Relaxed structures: monolayer BiOI on Cu(100)

The learned potential PET-MAD placed the sheet on the contact. DFT then relaxed the sheet and the contact's outer planes.

The sheet on a slab of the contact (Bi4Cu25I4O4), relaxed in r2SCAN+rVV10:
37
Lattice="3.9845 3.9845 0 -3.9845 3.9845 0 0 0 29.9438" pbc="T T F"
Cu 0 0 7.026
Cu 0.797 2.391 7.026
Cu -1.594 3.188 7.026
Cu 1.594 4.781 7.026
Cu -0.797 5.578 7.026
Cu -0.797 1.594 8.754
Cu 2.391 3.188 8.754
Cu 0 3.985 8.754
Cu -2.391 4.781 8.754
Cu 0.797 6.375 8.754
Cu 0 0 10.542
Cu 0.797 2.391 10.542
Cu -1.594 3.188 10.542
Cu 1.594 4.781 10.542
Cu -0.797 5.578 10.542
Cu -0.797 1.594 12.336
Cu 2.391 3.188 12.336
Cu 0 3.985 12.336
Cu -2.391 4.781 12.336
Cu 0.797 6.375 12.336
Cu -1.594 3.188 14.031
Cu 0.8 2.394 14.087
Cu 3.981 3.981 14.087
Cu 1.597 4.778 14.086
Cu -0.8 5.581 14.087
I 0.387 1.205 16.678
I 0.387 5.188 16.678
Bi -1.606 3.197 18.611
Bi 2.379 3.197 18.624
O 0.389 3.196 19.819
O -1.605 5.191 19.819
O 2.378 5.187 19.818
O 0.385 7.183 19.819
Bi 0.386 1.205 21.056
Bi 0.387 5.189 21.056
I -1.606 3.197 22.897
I 2.379 3.197 22.898

The sheet on a slab of the contact (Bi4Cu30I4O4), relaxed in r2SCAN+rVV10:
42
Lattice="3.9845 3.9845 0 -3.9845 3.9845 0 0 0 31.739" pbc="T T F"
Cu -0.797 1.594 7.038
Cu 2.391 3.188 7.038
Cu 0 3.985 7.038
Cu -2.391 4.781 7.038
Cu 0.797 6.375 7.038
Cu 0 0 8.77
Cu 0.797 2.391 8.77
Cu -1.594 3.188 8.77
Cu 1.594 4.781 8.77
Cu -0.797 5.578 8.77
Cu -0.797 1.594 10.556
Cu 2.391 3.188 10.556
Cu 0 3.985 10.556
Cu -2.391 4.781 10.556
Cu 0.797 6.375 10.556
Cu 0 0 12.333
Cu 0.797 2.391 12.333
Cu -1.594 3.188 12.333
Cu 1.594 4.781 12.333
Cu -0.797 5.578 12.333
Cu -0.797 1.594 14.122
Cu 2.391 3.188 14.122
Cu 0 3.985 14.122
Cu -2.391 4.781 14.122
Cu 0.797 6.375 14.122
Cu -0.797 5.579 15.819
Cu -0.005 0.006 15.878
Cu 0.791 2.386 15.877
Cu -1.589 3.182 15.877
Cu 1.6 4.786 15.878
I -2.805 3.596 18.457
I 1.18 3.597 18.457
Bi -0.813 1.605 20.404
Bi -0.813 5.59 20.392
O 1.177 1.606 21.599
O -0.814 3.595 21.599
O 3.173 3.599 21.6
O 1.181 5.588 21.599
Bi -2.805 3.597 22.838
Bi 1.179 3.597 22.838
I -0.813 1.605 24.682
I -0.813 5.59 24.682
